Relaxed crystal structures

WCu3As4 (P-6m2), relaxed in r2SCAN+rVV10:
{"group": "P-6m2", "cell": {"a": 3.706, "c": 10.886}, "sites": [["W", "1a", 0, 0, 0], ["Cu", "1b", 0, 0, 0.5], ["Cu", "2g", 0, 0, 0.26], ["As", "2h", "1/3", "2/3", 0.135], ["As", "2i", "2/3", "1/3", 0.3858]]}

WCu3As4 (Cmc21), relaxed in r2SCAN+rVV10:
{"group": "Cmc2_1", "cell": {"a": 3.277, "b": 28.304, "c": 5.386}, "sites": [["W", "4a", 0, 0.0374, 0], ["As", "4a", 0, 0.5289, 0.6272], ["As", "4a", 0, 0.5842, 0.2803], ["As", "4a", 0, 0.1231, 0.8239], ["Cu", "4a", 0, 0.6706, 0.0633], ["Cu", "4a", 0, 0.6569, 0.5245], ["Cu", "4a", 0, 0.2125, 0.768], ["As", "4a", 0, 0.2188, 0.3081]]}

WCu3As4 (Cm), relaxed in r2SCAN+rVV10:
{"group": "Cm", "cell": {"a": 13.216, "b": 3.455, "c": 58.118, "beta": 86.04}, "sites": [["W", "2a", 0.0162, 0, 0.8494], ["W", "2a", 0.5352, 0, 0.9255], ["W", "2a", 0.0497, 0, 0.0028], ["W", "2a", 0.5651, 0, 0.0801], ["W", "2a", 0.0776, 0, 0.1559], ["W", "2a", 0.8779, 0, 0.1414], ["W", "2a", 0.363, 0, 0.0636], ["W", "2a", 0.8473, 0, 0.9862], ["W", "2a", 0.3326, 0, 0.909], ["W", "2a", 0.8179, 0, 0.831], ["As", "2a", 0.18, 0, 0.8174], ["As", "2a", 0.6965, 0, 0.8977], ["As", "2a", 0.2116, 0, 0.9757], ["As", "2a", 0.7271, 0, 0.0533], ["As", "2a", 0.2419, 0, 0.1311], ["As", "2a", 0.7119, 0, 0.1696], ["As", "2a", 0.2013, 0, 0.0909], ["As", "2a", 0.6855, 0, 0.0132], ["As", "2a", 0.1708, 0, 0.9356], ["As", "2a", 0.6554, 0, 0.857], ["As", "2a", 0.4672, 0, 0.8165], ["As", "2a", 0.9841, 0, 0.8943], ["As", "2a", 0.4982, 0, 0.9713], ["As", "2a", 0.0133, 0, 0.0487], ["As", "2a", 0.5273, 0, 0.1257], ["As", "2a", 0.4295, 0, 0.1736], ["As", "2a", -0.0856, 0, 0.095], ["As", "2a", 0.3989, 0, 0.0177], ["As", "2a", 0.8832, 0, 0.9404], ["As", "2a", 0.3708, 0, 0.8631], ["As", "2a", 0.0793, 0, 0.2075], ["As", "2a", 0.7077, 0, 0.2126], ["As", "2a", 0.3892, 0, 0.2447], ["As", "2a", 0.0146, 0, 0.2508], ["As", "2a", 0.6868, 0, 0.2769], ["As", "2a", 0.311, 0, 0.2846], ["As", "2a", -0.0147, 0, 0.3092], ["As", "2a", 0.6094, 0, 0.3169], ["As", "2a", 0.2924, 0, 0.3465], ["As", "2a", 0.9205, 0, 0.3507], ["As", "2a", 0.6117, 0, 0.3849], ["As", "2a", 0.2408, 0, 0.3886], ["As", "2a", 0.9293, 0, 0.4209], ["As", "2a", 0.5562, 0, 0.4266], ["As", "2a", 0.2398, 0, 0.4546], ["As", "2a", 0.8647, 0, 0.4621], ["As", "2a", 0.5322, 0, 0.4961], ["As", "2a", 0.1633, 0, 0.4956], ["As", "2a", 0.8408, 0, 0.5231], ["As", "2a", 0.8185, 0, 0.7864], ["Cu", "2a", 0.651, 0, 0.5298], ["Cu", "2a", 0.461, 0, 0.5365], ["Cu", "2a", 0.2628, 0, 0.5484], ["Cu", "2a", 1.0677, 0, 0.5563], ["Cu", "2a", 0.877, 0, 0.565], ["Cu", "2a", 0.6779, 0, 0.5733], ["Cu", "2a", 0.4842, 0, 0.5819], ["Cu", "2a", 0.2896, 0, 0.591], ["Cu", "2a", 0.0955, 0, 0.5992], ["Cu", "2a", 0.9003, 0, 0.6078], ["Cu", "2a", 0.7057, 0, 0.6164], ["Cu", "2a", 0.5112, 0, 0.6249], ["Cu", "2a", 0.3162, 0, 0.6338], ["Cu", "2a", 0.1216, 0, 0.6422], ["Cu", "2a", 0.9273, 0, 0.6507], ["Cu", "2a", 0.7316, 0, 0.6593], ["Cu", "2a", 0.5373, 0, 0.6679], ["Cu", "2a", 0.3425, 0, 0.6764], ["Cu", "2a", 0.1475, 0, 0.6852], ["Cu", "2a", 0.953, 0, 0.6936], ["Cu", "2a", 0.7581, 0, 0.7021], ["Cu", "2a", 0.5634, 0, 0.7108], ["Cu", "2a", 0.369, 0, 0.7193], ["Cu", "2a", 0.1734, 0, 0.7283], ["Cu", "2a", 0.9815, 0, 0.7366], ["Cu", "2a", 0.7811, 0, 0.7446], ["Cu", "2a", 0.591, 0, 0.7543], ["Cu", "2a", 0.3978, 0, 0.7616], ["Cu", "2a", 0.1968, 0, 0.7731], ["Cu", "2a", 0.0086, 0, 0.7803]]}

WCu3As4 (Cm), relaxed in r2SCAN+rVV10:
{"group": "Cm", "cell": {"a": 13.185, "b": 3.466, "c": 57.346, "beta": 83.97}, "sites": [["W", "2a", 0.0458, 0, 0.8481], ["W", "2a", 0.5526, 0, 0.9254], ["W", "2a", 0.0551, 0, 0.004], ["W", "2a", 0.5581, 0, 0.0826], ["W", "2a", 0.0603, 0, 0.1606], ["W", "2a", 0.8647, 0, 0.144], ["W", "2a", 0.3585, 0, 0.0659], ["W", "2a", 0.8555, 0, 0.9871], ["W", "2a", 0.3529, 0, 0.9086], ["W", "2a", 0.8506, 0, 0.8293], ["As", "2a", 0.2146, 0, 0.8156], ["As", "2a", 0.7185, 0, 0.8972], ["As", "2a", 0.2214, 0, 0.9765], ["As", "2a", 0.7244, 0, 0.0554], ["As", "2a", 0.2283, 0, 0.1346], ["As", "2a", 0.6951, 0, 0.1733], ["As", "2a", 0.1922, 0, 0.0936], ["As", "2a", 0.6892, 0, 0.0146], ["As", "2a", 0.1866, 0, 0.9357], ["As", "2a", 0.6837, 0, 0.8559], ["As", "2a", 0.5023, 0, 0.8146], ["As", "2a", 0.0066, 0, 0.8937], ["As", "2a", 0.5084, 0, 0.9721], ["As", "2a", 0.012, 0, 0.0507], ["As", "2a", 0.5132, 0, 0.1292], ["As", "2a", 0.4096, 0, 0.1777], ["As", "2a", 0.9045, 0, 0.0977], ["As", "2a", 0.4022, 0, 0.0191], ["As", "2a", 0.8984, 0, 0.9406], ["As", "2a", 0.3982, 0, 0.862], ["As", "2a", 0.0491, 0, 0.2077], ["As", "2a", 0.675, 0, 0.2176], ["As", "2a", 0.3838, 0, 0.2544], ["As", "2a", 1.0103, 0, 0.2618], ["As", "2a", 0.6566, 0, 0.2844], ["As", "2a", 0.2794, 0, 0.2929], ["As", "2a", 0.9458, 0, 0.3147], ["As", "2a", 0.5661, 0, 0.3242], ["As", "2a", 0.2418, 0, 0.3524], ["As", "2a", 0.8668, 0, 0.3577], ["As", "2a", 0.54, 0, 0.3882], ["As", "2a", 0.1654, 0, 0.3942], ["As", "2a", 0.8373, 0, 0.4218], ["As", "2a", 0.4606, 0, 0.4293], ["As", "2a", 0.1328, 0, 0.4555], ["As", "2a", 0.7565, 0, 0.463], ["As", "2a", 0.4194, 0, 0.498], ["As", "2a", 0.0509, 0, 0.4974], ["As", "2a", 0.7241, 0, 0.5253], ["As", "2a", 0.8582, 0, 0.7841], ["Cu", "2a", 0.5333, 0, 0.5323], ["Cu", "2a", 0.3423, 0, 0.5392], ["Cu", "2a", 0.1426, 0, 0.5511], ["Cu", "2a", 0.9461, 0, 0.5591], ["Cu", "2a", 0.7537, 0, 0.5679], ["Cu", "2a", 0.5536, 0, 0.5764], ["Cu", "2a", 0.3589, 0, 0.585], ["Cu", "2a", 0.1628, 0, 0.5944], ["Cu", "2a", 0.9672, 0, 0.6027], ["Cu", "2a", 0.7709, 0, 0.6114], ["Cu", "2a", 0.5751, 0, 0.6201], ["Cu", "2a", 0.3791, 0, 0.6287], ["Cu", "2a", 0.1829, 0, 0.6379], ["Cu", "2a", 0.987, 0, 0.6462], ["Cu", "2a", 0.7909, 0, 0.655], ["Cu", "2a", 0.5945, 0, 0.6637], ["Cu", "2a", 0.3987, 0, 0.6723], ["Cu", "2a", 0.2027, 0, 0.6814], ["Cu", "2a", 0.0065, 0, 0.6898], ["Cu", "2a", 0.8104, 0, 0.6985], ["Cu", "2a", 0.6146, 0, 0.7072], ["Cu", "2a", 0.4186, 0, 0.7159], ["Cu", "2a", 0.2218, 0, 0.7252], ["Cu", "2a", 0.0287, 0, 0.7334], ["Cu", "2a", 0.8272, 0, 0.7417], ["Cu", "2a", 0.6355, 0, 0.7514], ["Cu", "2a", 0.4411, 0, 0.7588], ["Cu", "2a", 0.2385, 0, 0.7706], ["Cu", "2a", 0.049, 0, 0.7778], ["Cu", "2a", 0.8625, 0, 0.2219]]}

WCu3As4 (P63/mmc), relaxed in r2SCAN+rVV10:
{"group": "P6_3/mmc", "cell": {"a": 7.696, "c": 10.494}, "sites": [["W", "2a", 0, 0, 0], ["W", "2b", 0, 0, 0.25], ["Cu", "6g", 0.5, 0, 0], ["Cu", "6h", 0.506, 0.012, 0.25], ["As", "12k", 0.1681, 0.3362, 0.121], ["As", "4f", "1/3", "2/3", 0.6273]]}

WCu3As4 (P-3m1), no spin, relaxed in r2SCAN+rVV10:
{"group": "P-3m1", "cell": {"a": 3.754, "c": 10.677}, "sites": [["W", "1a", 0, 0, 0], ["Cu", "2c", 0, 0, 0.2611], ["Cu", "1b", 0, 0, 0.5], ["As", "2d", "1/3", "2/3", 0.1333], ["As", "2d", "1/3", "2/3", 0.384]]}

WCu3As4 (P2/m), relaxed in r2SCAN+rVV10:
{"group": "P2/m", "cell": {"a": 7.697, "b": 3.444, "c": 10.515, "beta": 110.31}, "sites": [["W", "2m", 0.161, 0, 0.1174], ["Cu", "2m", 0.1311, 0, 0.3691], ["Cu", "2n", 0.3051, 0.5, 0.7727], ["Cu", "2n", 0.3626, 0.5, 0.5458], ["As", "2m", 0.1735, 0, 0.6059], ["As", "2m", 0.4881, 0, 0.1106], ["As", "2n", 0.1067, 0.5, 0.9096], ["As", "2n", 0.3169, 0.5, 0.3055]]}
